Relaxed structures from a DFT study of interstitial Cu at the Ga core of the 30° Shockley partial in GaAs (F-43m)

They can include metastable forms and reference structures, such as a clean host or a free molecule. Learned potentials proposed many of the starting structures, and made any amorphous part.

The defect in the perfect supercell (As288CuGa288, charge -1), relaxed in r2SCAN:
577
Lattice="20.8284 -19.6372 0 20.8284 19.6372 0 0 0 16.0337" pbc="T T T"
As 20.829 -17.183 0
Ga 23.143 -16.366 0.001
As 16.201 -13.909 -0.001
As 23.141 -13.912 -0.001
Ga 18.515 -13.091 0.001
Ga 25.454 -13.095 0.001
As 11.572 -10.637 0
As 18.514 -10.638 0
As 25.453 -10.64 -0.001
Ga 13.886 -9.819 0
Ga 20.826 -9.818 0
Ga 27.764 -9.823 0.005
As 13.885 -7.366 -0.001
As 20.826 -7.364 -0.001
As 27.753 -7.369 -0.002
Ga 9.258 -6.548 0.003
Ga 16.198 -6.547 0
Ga 23.138 -6.545 0
Ga 30.052 -6.522 0.048
As 9.258 -4.094 0.002
As 16.2 -4.094 0.001
As 23.141 -4.091 -0.001
As 37.033 -4.089 0.003
Ga 4.632 -3.273 0.003
Ga 11.572 -3.277 0.002
Ga 18.512 -3.274 0
Ga 25.452 -3.269 0.002
Ga 32.402 -3.264 0.006
As 4.631 -0.819 0.001
As 11.573 -0.823 0.002
As 18.514 -0.82 0
As 25.456 -0.816 -0.001
As 32.401 -0.813 0
As 39.345 -0.817 0.001
Ga 0.003 0.001 0.002
Ga 6.945 -0.003 0.003
Ga 13.888 -0.01 0.007
Ga 20.827 0 0.001
Ga 27.768 0.005 0
Ga 34.716 0.005 0.001
As 13.892 2.442 0.01
As 6.944 2.451 0.002
As 20.829 2.454 0.001
As 27.77 2.458 -0.001
As 34.716 2.457 -0.001
Ga 9.257 3.266 0.003
Ga 16.202 3.268 0.004
Ga 23.142 3.274 0.002
Ga 30.084 3.276 0.001
Ga 37.03 3.275 0.001
As 9.257 5.723 0.003
As 16.203 5.724 0.004
As 23.143 5.728 0.002
As 30.086 5.729 0
Ga 11.571 6.535 0.008
Ga 18.517 6.544 0.005
Ga 25.456 6.548 0.001
Ga 32.4 6.546 0.001
As 11.581 8.992 0.013
As 18.519 8.999 0.004
As 25.458 9.001 0.001
Ga 13.891 9.815 0.015
Ga 20.833 9.818 0.005
Ga 27.772 9.819 0.002
As 13.897 12.268 0.014
As 20.842 12.272 0.01
As 27.773 12.272 0.002
Ga 16.21 13.096 0.008
Ga 23.153 13.093 0.008
As 23.147 15.546 0.003
Ga 18.52 16.367 0.003
Ga 19.672 -16.365 2.005
As 19.671 -13.911 2.004
As 26.613 -13.912 2.005
Ga 15.042 -13.091 2.004
Ga 21.984 -13.092 2.005
As 15.042 -10.638 2.004
As 21.983 -10.638 2.003
As 28.927 -10.639 2.006
Ga 10.415 -9.819 2.006
Ga 17.356 -9.82 2.004
Ga 24.296 -9.819 2.005
As 10.416 -7.365 2.005
As 17.353 -7.367 2.003
As 24.293 -7.365 2.005
As 31.249 -7.368 2.012
Ga 12.729 -6.548 2.005
Ga 19.665 -6.546 2.003
Ga 26.602 -6.544 2.007
Ga 33.56 -6.54 2.013
As 5.789 -4.092 2.006
As 12.73 -4.094 2.005
As 19.67 -4.092 2.003
As 26.612 -4.089 2.003
As 33.559 -4.088 2.007
Ga 8.102 -3.275 2.007
Ga 15.044 -3.278 2.008
Ga 21.982 -3.271 2.003
Ga 28.923 -3.262 2.006
Ga 35.874 -3.269 2.007
As 1.16 -0.818 2.005
As 8.102 -0.821 2.006
As 15.046 -0.826 2.008
As 21.984 -0.818 2.003
As 28.926 -0.811 2.005
As 35.873 -0.816 2.004
Ga 3.474 0 2.006
Ga 10.415 -0.004 2.007
Ga 17.358 -0.003 2.006
Ga 24.297 0.002 2.004
Ga 31.241 0.004 2.005
Ga 38.188 0.002 2.006
As 3.473 2.454 2.005
As 10.416 2.45 2.007
As 17.359 2.452 2.007
As 24.299 2.456 2.005
As 31.243 2.457 2.004
As 38.186 2.455 2.004
Ga 5.786 3.27 2.006
Ga 12.73 3.266 2.01
Ga 19.672 3.272 2.008
Ga 26.611 3.279 2.003
Ga 33.557 3.275 2.004
As 12.732 5.72 2.008
As 19.675 5.725 2.007
As 26.614 5.731 2.004
As 33.557 5.728 2.004
Ga 8.098 6.542 2.007
Ga 15.045 6.54 2.009
Ga 21.988 6.546 2.008
Ga 28.928 6.547 2.005
As 15.05 8.996 2.013
As 21.989 8.999 2.007
As 28.93 9 2.005
Ga 10.411 9.814 2.013
Ga 17.363 9.819 2.009
Ga 24.303 9.819 2.007
As 17.365 12.273 2.008
As 24.308 12.272 2.009
Ga 19.679 13.093 2.01
Ga 26.619 13.091 2.009
As 19.676 15.546 2.006
Ga 21.99 16.366 2.007
As 20.829 -17.183 4.009
Ga 23.143 -16.365 4.009
As 16.199 -13.91 4.008
As 23.142 -13.911 4.008
Ga 18.513 -13.092 4.009
Ga 25.455 -13.093 4.01
As 11.572 -10.637 4.008
As 18.512 -10.639 4.008
As 25.454 -10.639 4.008
Ga 13.885 -9.819 4.009
Ga 20.825 -9.82 4.008
Ga 27.766 -9.817 4.009
As 13.886 -7.366 4.008
As 20.819 -7.366 4.005
As 27.766 -7.363 4.007
Ga 9.261 -6.547 4.011
Ga 16.199 -6.549 4.01
Ga 23.129 -6.544 4.006
Ga 30.078 -6.54 4.005
As 9.26 -4.093 4.01
As 16.201 -4.096 4.01
As 23.139 -4.091 4.006
As 30.082 -4.087 4.006
As 37.032 -4.09 4.008
Ga 4.631 -3.274 4.011
Ga 11.573 -3.276 4.01
Ga 18.513 -3.274 4.009
Ga 25.451 -3.269 4.007
Ga 32.396 -3.268 4.01
As 4.631 -0.82 4.009
As 11.574 -0.822 4.01
As 18.515 -0.82 4.009
As 25.455 -0.815 4.007
As 32.4 -0.815 4.008
As 39.345 -0.817 4.009
Ga 0.003 0.001 4.01
Ga 6.944 -0.003 4.011
Ga 13.887 -0.005 4.011
Ga 20.828 0 4.01
Ga 27.765 0.013 4.006
Ga 34.714 0.003 4.009
As 13.888 2.449 4.012
As 6.943 2.452 4.01
As 20.83 2.454 4.01
As 27.769 2.464 4.006
As 34.714 2.456 4.008
Ga 9.257 3.269 4.011
Ga 16.201 3.269 4.012
Ga 23.143 3.274 4.011
Ga 30.085 3.276 4.009
Ga 37.028 3.274 4.009
As 9.258 5.724 4.008
As 16.203 5.724 4.011
As 23.145 5.727 4.01
As 30.086 5.729 4.008
Ga 11.572 6.54 4.011
Ga 18.517 6.544 4.012
Ga 25.458 6.548 4.011
Ga 32.399 6.547 4.009
As 11.574 8.997 4.011
As 18.519 8.999 4.011
As 25.459 9.001 4.01
Ga 13.886 9.819 4.012
Ga 20.833 9.819 4.013
Ga 27.773 9.819 4.01
As 13.89 12.273 4.011
As 20.834 12.273 4.012
As 27.777 12.272 4.01
Ga 16.205 13.093 4.011
Ga 23.147 13.092 4.012
As 23.146 15.546 4.01
Ga 18.518 16.367 4.011
Ga 19.671 -16.364 6.013
As 19.67 -13.911 6.012
As 26.613 -13.912 6.012
Ga 15.042 -13.091 6.013
Ga 21.983 -13.093 6.012
As 15.043 -10.637 6.012
As 21.983 -10.639 6.011
As 28.926 -10.64 6.011
Ga 10.415 -9.819 6.014
Ga 17.356 -9.82 6.013
Ga 24.295 -9.819 6.011
As 10.417 -7.366 6.014
As 17.355 -7.367 6.013
As 24.285 -7.365 6.006
As 31.246 -7.366 5.995
Ga 12.73 -6.547 6.014
Ga 19.667 -6.546 6.012
Ga 26.593 -6.542 6.004
Ga 33.558 -6.54 6.012
As 5.789 -4.092 6.014
As 12.73 -4.094 6.014
As 19.671 -4.092 6.012
As 26.61 -4.088 6.009
As 33.559 -4.088 6.011
Ga 8.102 -3.275 6.015
Ga 15.044 -3.277 6.014
Ga 21.983 -3.272 6.012
Ga 28.917 -3.254 6.003
Ga 35.874 -3.268 6.011
As 1.16 -0.819 6.014
As 8.102 -0.82 6.014
As 15.046 -0.824 6.013
As 21.985 -0.818 6.012
As 28.925 -0.804 6.006
As 35.872 -0.816 6.012
Ga 3.473 -0.001 6.014
Ga 10.416 -0.004 6.014
Ga 17.358 -0.003 6.014
Ga 24.298 0.002 6.013
Ga 31.241 0.005 6.011
Ga 38.187 0.002 6.013
As 3.472 2.453 6.013
As 10.416 2.451 6.014
As 17.359 2.452 6.015
As 24.3 2.456 6.013
As 31.243 2.458 6.012
As 38.185 2.455 6.012
Ga 5.785 3.27 6.014
Ga 12.73 3.267 6.017
Ga 19.672 3.272 6.015
Ga 26.613 3.277 6.013
Ga 33.556 3.276 6.013
As 12.731 5.723 6.014
As 19.674 5.726 6.014
As 26.615 5.73 6.014
As 33.557 5.729 6.012
Ga 8.097 6.542 6.012
Ga 15.044 6.541 6.015
Ga 21.988 6.545 6.015
Ga 28.929 6.547 6.014
As 15.047 8.997 6.012
As 21.989 8.999 6.015
As 28.93 9.001 6.014
Ga 10.409 9.816 6.011
Ga 17.361 9.819 6.015
Ga 24.303 9.82 6.015
As 17.362 12.273 6.014
As 24.306 12.274 6.014
Ga 19.677 13.092 6.017
Ga 26.619 13.091 6.014
As 19.674 15.546 6.014
Ga 21.989 16.364 6.015
Ga 30.034 -6.509 7.943
As 20.828 -17.183 8.016
Ga 23.142 -16.366 8.018
As 16.2 -13.909 8.016
As 23.14 -13.912 8.015
Ga 18.514 -13.092 8.018
Ga 25.453 -13.094 8.017
As 11.573 -10.637 8.017
As 18.513 -10.638 8.016
As 25.453 -10.639 8.015
Ga 13.886 -9.819 8.017
Ga 20.826 -9.819 8.016
Ga 27.765 -9.822 8.012
As 13.886 -7.366 8.017
As 20.825 -7.365 8.015
As 27.746 -7.368 8.006
Ga 9.259 -6.547 8.019
Ga 16.199 -6.548 8.018
Ga 23.136 -6.544 8.015
As 9.258 -4.094 8.018
As 16.201 -4.094 8.018
As 23.14 -4.091 8.015
As 30.081 -4.065 8.005
As 37.032 -4.089 8.015
Ga 4.632 -3.273 8.019
Ga 11.572 -3.276 8.019
Ga 18.513 -3.274 8.017
Ga 25.452 -3.269 8.014
Ga 32.401 -3.266 8.012
As 4.631 -0.819 8.017
As 11.573 -0.822 8.018
As 18.515 -0.82 8.017
As 25.456 -0.816 8.015
As 32.4 -0.813 8.015
As 39.344 -0.817 8.017
Ga 0.002 0 8.018
Ga 6.945 -0.003 8.019
Ga 13.888 -0.008 8.018
Ga 20.828 0 8.017
Ga 27.768 0.007 8.015
Ga 34.715 0.005 8.017
As 13.888 2.446 8.018
As 6.943 2.452 8.018
As 20.829 2.454 8.018
As 27.771 2.459 8.015
As 34.715 2.458 8.015
Ga 9.257 3.267 8.019
Ga 16.201 3.269 8.02
Ga 23.142 3.273 8.018
Ga 30.085 3.276 8.017
Ga 37.029 3.275 8.017
As 9.257 5.723 8.015
As 16.203 5.724 8.018
As 23.144 5.727 8.019
As 30.087 5.729 8.017
Ga 11.569 6.539 8.017
Ga 18.517 6.544 8.02
Ga 25.457 6.548 8.018
Ga 32.4 6.547 8.018
As 11.576 8.998 8.014
As 18.518 8.999 8.018
As 25.459 9.001 8.018
Ga 13.89 9.816 8.015
Ga 20.832 9.819 8.02
Ga 27.773 9.819 8.019
As 13.89 12.269 8.014
As 20.838 12.273 8.017
As 27.774 12.272 8.019
Ga 16.206 13.096 8.017
Ga 23.151 13.092 8.018
As 23.147 15.546 8.018
Ga 18.519 16.367 8.019
Ga 19.672 -16.364 10.021
As 19.672 -13.91 10.021
As 26.611 -13.913 10.02
Ga 15.043 -13.091 10.021
Ga 21.985 -13.092 10.021
As 15.043 -10.637 10.021
As 21.983 -10.638 10.019
As 28.917 -10.639 10.025
Ga 10.415 -9.819 10.022
Ga 17.357 -9.819 10.021
Ga 24.295 -9.818 10.019
As 10.416 -7.365 10.022
As 17.356 -7.366 10.021
As 24.294 -7.365 10.017
As 31.211 -7.341 9.973
Ga 12.729 -6.547 10.022
Ga 19.668 -6.547 10.02
Ga 26.602 -6.541 10.017
Ga 33.566 -6.527 10.006
As 5.788 -4.093 10.022
As 12.73 -4.094 10.022
As 19.671 -4.093 10.021
As 26.61 -4.088 10.019
As 33.555 -4.078 10.025
Ga 8.101 -3.276 10.023
Ga 15.043 -3.276 10.024
Ga 21.983 -3.272 10.02
Ga 28.92 -3.263 10.017
Ga 35.877 -3.266 10.018
As 1.159 -0.817 10.022
As 8.101 -0.822 10.023
As 15.044 -0.823 10.023
As 21.985 -0.818 10.02
As 28.927 -0.812 10.017
As 35.873 -0.814 10.02
Ga 3.473 -0.001 10.022
Ga 10.414 -0.006 10.023
Ga 17.357 -0.003 10.022
Ga 24.297 0.002 10.021
Ga 31.241 0.005 10.019
Ga 38.188 0.004 10.022
As 10.413 2.449 10.024
As 3.471 2.453 10.021
As 17.358 2.452 10.023
As 24.3 2.455 10.021
As 31.243 2.458 10.02
As 38.186 2.456 10.02
Ga 5.784 3.269 10.022
Ga 12.73 3.257 10.023
Ga 19.672 3.271 10.024
Ga 26.613 3.276 10.021
Ga 33.558 3.275 10.021
As 12.738 5.709 10.009
As 19.674 5.726 10.023
As 26.615 5.73 10.021
As 33.558 5.728 10.021
Ga 8.096 6.539 10.017
Ga 15.047 6.539 10.025
Ga 21.988 6.546 10.024
Ga 28.929 6.547 10.022
As 15.047 8.998 10.017
As 21.988 9 10.023
As 28.93 9 10.022
Ga 10.4 9.804 10.007
Ga 17.365 9.818 10.025
Ga 24.302 9.819 10.023
As 17.376 12.272 10.01
As 24.304 12.273 10.023
Ga 19.687 13.096 10.022
Ga 26.617 13.091 10.024
As 19.676 15.549 10.023
Ga 21.99 16.366 10.023
As 20.832 -17.178 12.025
Ga 23.145 -16.363 12.027
As 16.201 -13.909 12.024
As 23.143 -13.909 12.024
Ga 18.515 -13.091 12.026
Ga 25.455 -13.094 12.027
As 11.572 -10.637 12.026
As 18.514 -10.638 12.025
As 25.449 -10.64 12.024
Ga 13.886 -9.819 12.026
Ga 20.827 -9.819 12.025
Ga 27.758 -9.821 12.028
Cu 32.419 -8.197 11.989
As 13.886 -7.366 12.025
As 20.826 -7.365 12.023
As 27.756 -7.369 12.022
Ga 9.258 -6.547 12.027
Ga 16.2 -6.548 12.027
Ga 23.137 -6.545 12.023
Ga 30.054 -6.522 12.021
As 9.258 -4.093 12.027
As 16.201 -4.094 12.027
As 23.141 -4.091 12.023
As 30.086 -4.074 12.022
As 37.042 -4.066 12.024
Ga 4.629 -3.277 12.028
Ga 11.572 -3.276 12.027
Ga 18.513 -3.274 12.026
Ga 25.452 -3.269 12.024
Ga 32.398 -3.258 12.028
As 4.626 -0.824 12.026
As 11.572 -0.822 12.027
As 18.515 -0.82 12.026
As 25.456 -0.816 12.024
As 32.401 -0.808 12.024
As 39.35 -0.806 12.025
Ga 0.007 0.007 12.028
Ga 6.939 -0.009 12.028
Ga 13.887 -0.006 12.028
Ga 20.828 0 12.026
Ga 27.769 0.005 12.023
Ga 34.718 0.005 12.026
As 6.934 2.443 12.026
As 13.886 2.449 12.03
As 20.829 2.454 12.027
As 27.771 2.458 12.024
As 34.716 2.458 12.024
Ga 9.247 3.254 12.029
Ga 16.2 3.267 12.029
Ga 23.143 3.273 12.027
Ga 30.085 3.275 12.025
Ga 37.03 3.275 12.026
As 9.239 5.707 12.024
As 16.204 5.723 12.028
As 23.144 5.727 12.027
As 30.086 5.728 12.025
Ga 11.569 6.447 12.031
Ga 18.518 6.542 12.028
Ga 25.458 6.547 12.027
Ga 32.4 6.546 12.026
As 11.57 8.938 12.031
As 18.519 8.998 12.027
As 25.458 9.001 12.027
Ga 13.908 9.803 12.032
Ga 20.833 9.819 12.029
Ga 27.773 9.819 12.027
As 13.944 12.295 12.03
As 20.832 12.273 12.03
As 27.774 12.272 12.027
Ga 16.291 13.127 12.032
Ga 23.146 13.091 12.028
As 23.144 15.544 12.026
Ga 18.529 16.381 12.029
Ga 19.673 -16.362 14.03
As 19.672 -13.909 14.029
As 26.611 -13.916 14.029
Ga 15.043 -13.091 14.03
Ga 21.985 -13.091 14.03
As 15.043 -10.638 14.029
As 21.984 -10.637 14.029
As 28.914 -10.645 14.028
Ga 10.415 -9.819 14.031
Ga 17.357 -9.819 14.03
Ga 24.296 -9.818 14.031
As 10.415 -7.366 14.031
As 17.357 -7.366 14.03
As 24.294 -7.364 14.028
As 31.231 -7.356 14.049
Ga 12.728 -6.547 14.03
Ga 19.669 -6.546 14.029
Ga 26.602 -6.541 14.029
As 5.787 -4.093 14.031
As 12.729 -4.094 14.031
As 19.671 -4.092 14.029
As 26.61 -4.088 14.029
As 33.56 -4.074 14.028
Ga 8.101 -3.276 14.032
Ga 15.043 -3.276 14.031
Ga 21.983 -3.272 14.029
Ga 28.92 -3.262 14.029
Ga 35.879 -3.263 14.034
As 1.16 -0.818 14.031
As 8.1 -0.822 14.031
As 15.043 -0.822 14.032
As 21.985 -0.818 14.03
As 28.927 -0.812 14.028
As 35.876 -0.812 14.029
Ga 3.473 -0.002 14.032
Ga 10.414 -0.007 14.032
Ga 17.356 -0.003 14.031
Ga 24.298 0.002 14.029
Ga 31.241 0.005 14.031
Ga 38.19 0.006 14.032
As 10.414 2.448 14.032
As 3.471 2.452 14.03
As 17.358 2.452 14.032
As 24.3 2.456 14.03
As 31.243 2.457 14.03
As 38.188 2.458 14.029
Ga 5.784 3.267 14.033
Ga 12.732 3.253 14.042
Ga 19.671 3.272 14.032
Ga 26.613 3.275 14.029
Ga 33.557 3.275 14.03
As 12.74 5.707 14.046
As 19.673 5.726 14.032
As 26.615 5.729 14.03
As 33.558 5.728 14.029
Ga 8.095 6.535 14.035
Ga 15.049 6.538 14.033
Ga 21.987 6.546 14.032
Ga 28.928 6.547 14.031
As 15.047 8.997 14.044
As 21.988 9 14.032
As 28.929 9 14.03
Ga 17.366 9.815 14.033
Ga 24.302 9.82 14.031
As 17.38 12.269 14.046
As 24.303 12.274 14.032
Ga 19.69 13.094 14.043
Ga 26.617 13.091 14.032
As 19.677 15.548 14.032
Ga 21.991 16.365 14.033
Ga 33.576 -6.523 14.056
Ga 10.4 9.793 14.056
As 30.085 -4.072 16.031
